Relaxed surfaces of HgSnCu2Se4 (I-42m)

Miller indices refer to the conventional cell with roughly a = 5.8 Å, c = 11.4 Å. A slab's termination, or an adsorbate's site, needn't be the most stable one. Unless it was free, the lattice is the bulk crystal's, which may come from another functional.

A (001) slab with H added as an adsorbate (4 Cu, 1 H, 2 Hg, 8 Se and 2 Sn atoms), relaxed in RPBE with the first 11 atoms held:
17
Lattice="6.0166 0 0 0 6.0166 0 0 0 26.0397" pbc="T T F"
Cu 0 3.008 7.059
Se 4.5 1.317 7.158
Se 1.516 4.7 7.158
Hg 3.008 3.008 8.75
Sn 0 0 8.868
Se 1.475 1.47 10.496
Se 4.542 4.546 10.496
Cu 3.008 0 11.775
Cu 0 3.008 11.764
Se 4.483 1.538 13.044
Se 1.534 4.479 13.044
Sn 3.008 3.008 14.605
Hg 0 0 15.063
Cu 3.008 0 16.644
Se 1.713 1.869 16.695
Se 4.304 4.147 16.695
H 3.008 3.008 17.228

A (001) slab with CO added as an adsorbate (1 C, 4 Cu, 2 Hg, 1 O, 8 Se and 2 Sn atoms), relaxed in RPBE with the first 11 atoms held:
18
Lattice="6.0166 0 0 0 6.0166 0 0 0 26.0397" pbc="T T F"
Cu 0 3.008 7.059
Se 4.5 1.317 7.158
Se 1.516 4.7 7.158
Hg 3.008 3.008 8.75
Sn 0 0 8.868
Se 1.475 1.47 10.496
Se 4.542 4.546 10.496
Cu 3.008 0 11.775
Cu 0 3.008 11.764
Se 4.483 1.538 13.044
Se 1.534 4.479 13.044
Sn 3.002 2.993 14.66
Hg 5.991 6.011 14.784
Se 4.434 4.412 16.344
Se 1.524 1.646 16.357
Cu 2.643 5.748 17.252
C 2.019 5.196 18.908
O 1.681 4.867 19.955

A (001) slab (4 Cu, 2 Hg, 8 Se and 2 Sn atoms), relaxed in RPBE with the first 11 atoms held:
16
Lattice="6.0166 0 0 0 6.0166 0 0 0 26.0397" pbc="T T F"
Cu 0 3.008 7.059
Se 4.5 1.317 7.158
Se 1.516 4.7 7.158
Hg 3.008 3.008 8.75
Sn 0 0 8.868
Se 1.475 1.47 10.496
Se 4.542 4.546 10.496
Cu 3.008 0 11.775
Cu 0 3.008 11.764
Se 4.483 1.538 13.044
Se 1.534 4.479 13.044
Sn 3.009 3.009 14.675
Hg 0.001 0 14.796
Se 1.491 1.694 16.388
Se 4.524 4.325 16.388
Cu 3.008 0.001 16.488
